Crystal record: Nb4C3P (R-3m)

Nb4C3P was derived from Zr4C3P (R-3m; itself a constructed crystal) by replacing Zr by Nb.

The geometry is from r2SCAN (our DFT code, 500 eV cutoff) under symmetry constraints. Values from PBEsol (our DFT code) and the machine-learned potential PET-OMat-S follow a separate relaxation.

Computing times, on virtual CPUs of a shared AMD EPYC server
Method | k-points | One run
r2SCAN (our DFT code) | 12×12×12 | 78 s on 1 CPU
PBEsol (our DFT code) | 12×12×12 | 50 s on 1 CPU
TM (VASP) | 12×12×12 | not given
r2SCAN+SOC (our DFT code) | 12×12×12 | 98 s on 2 CPUs
PET-OMat-S | n/a | under 1 s on 1 CPU
One run is the wall time to compute the 8-atom cell from scratch, at fixed geometry with those k-points, plus any analysis of its bands, orbitals and charges, which differs between methods.

The formation energy's elemental references include diamond-cubic C and orthorhombic P. The density of states is a broadened average over interpolated bands, and can be 20% or more from the value at the Fermi level itself.

The crystal is trigonal (R-3m). Its primitive cell in JSON:
{"lattice_angstrom": [[-3.2136, 0.0, 0.0], [1.6068, -2.7831, 0.0], [1.6068, 0.9277, 11.1801]], "species": ["C", "C", "C", "P", "Nb", "Nb", "Nb", "Nb"], "fractional": [[0.0, 0.0, 0.0], [0.5128, 0.2564, 0.7692], [0.4872, 0.7436, 0.2308], [0.0, 0.5, 0.5], [0.2231, 0.1116, 0.3347], [0.7769, 0.8884, 0.6653], [0.7462, 0.3731, 0.1193], [0.2538, 0.6269, 0.8807]]}

Property | r2SCAN | PBEsol | PET-OMat-S
Formation energy (eV/atom) | −0.705 | −0.670 | −0.565
Volume per atom (Å³) | 12.50 | 12.22 | 12.69
Bulk modulus (GPa) | 260 | 267 | 235
Density of states at E_F (states/eV per atom) | 0.40 | 0.43 | n/a
Shear modulus (GPa) | 142 | 138 | 114
Debye temperature from elasticity (K) | 631 | 620 | 567
Highest phonon at Γ (cm⁻¹) | n/a | 647 | 611

It has no band gap in r2SCAN, and the states at the Fermi level are mainly Nb d.

At 0 K, PBEsol finds no imaginary vibration at the zone centre.